Relaxed structures: InSb/In0.6875Al0.0625Ga0.25Sb on InSb(001)

Each layer is strained to the substrate's lattice, and an alloy is one quasirandom cell.

A superlattice of the two layers (Al2Ga5In41Sb48), relaxed in r2SCAN:
96
Lattice="9.2306 0 0 0 9.2306 0 0 0 38.3689" pbc="T T T"
In 0.004 9.227 0.847
In 4.611 9.227 0.842
In 0.005 4.617 0.891
In 4.61 4.617 0.889
Sb 2.308 4.615 2.515
Sb 6.922 4.617 2.506
Sb 2.309 9.228 2.482
Sb 6.921 9.226 2.473
In 2.308 2.298 4.123
In 6.922 2.298 4.116
In 2.308 6.93 4.125
In 6.922 6.929 4.12
Sb 4.617 2.302 5.748
Sb 9.228 2.302 5.747
Sb 4.616 6.926 5.75
Sb 9.229 6.926 5.749
In 4.615 4.614 7.373
In 9.229 4.614 7.373
In 4.615 9.23 7.379
In 9.229 9.23 7.378
Sb 2.307 -0.001 9.002
Sb 2.307 4.614 9.004
Sb 6.922 4.614 9.006
Sb 6.922 9.23 9.004
In 2.307 2.303 10.632
In 6.922 2.303 10.632
In 2.307 6.925 10.632
In 6.922 6.925 10.633
Sb 0 2.299 12.261
Sb 4.615 2.298 12.262
Sb -0.001 6.931 12.262
Sb 4.615 6.932 12.263
In -0.001 0 13.908
In 4.615 0 13.911
In 4.615 4.614 13.873
In 9.23 4.614 13.873
Sb 2.305 0 15.549
Sb 2.307 4.616 15.493
Sb 6.922 4.615 15.495
Sb 6.925 0 15.551
In 2.307 2.333 17.15
In 6.924 2.333 17.154
In 2.307 6.898 17.151
In 6.923 6.897 17.154
Sb 0.003 2.39 18.791
Sb 4.612 2.383 18.789
Sb 0.001 6.844 18.787
Sb 4.614 6.849 18.785
In 0.001 -0.001 20.343
Ga 0.002 4.619 20.281
Al 4.614 4.619 20.281
In 4.614 9.229 20.343
Sb 2.301 4.626 21.727
Sb 6.931 4.617 21.711
Sb 2.307 9.217 21.971
Sb 6.923 9.225 21.961
In 2.305 2.384 23.459
In 6.926 2.387 23.457
In 2.305 6.841 23.506
In 6.926 6.839 23.471
Sb 4.617 2.415 25.083
Sb 9.229 2.413 25.087
Sb 4.636 6.816 25.127
Sb 9.21 6.816 25.131
In 4.64 0.019 26.632
In 9.208 0.018 26.632
Ga 4.633 4.595 26.619
Ga 9.213 4.595 26.622
Sb 2.309 4.609 28.007
Sb 6.922 4.529 28.091
Sb 2.307 9.228 28.218
Sb 6.926 0.101 28.302
In 2.31 2.377 29.73
Ga 6.924 2.386 29.726
In 2.308 6.846 29.727
In 6.922 6.862 29.724
Sb 4.712 2.415 31.261
Sb 9.138 2.421 31.261
Sb 4.617 6.824 31.348
Sb 9.229 6.818 31.347
In 4.635 0.026 32.815
In 9.21 0.026 32.813
Al 4.636 4.597 32.836
Ga 9.212 4.598 32.83
Sb 2.299 4.588 34.252
Sb 6.933 4.612 34.296
Sb 2.306 0.017 34.403
Sb 6.923 0.001 34.449
In 2.304 6.874 35.945
In 2.304 2.348 35.985
In 6.926 2.352 35.999
In 6.926 6.876 35.993
Sb 0.004 2.324 37.617
Sb 4.611 2.327 37.612
Sb 0.012 6.904 37.601
Sb 4.603 6.902 37.595
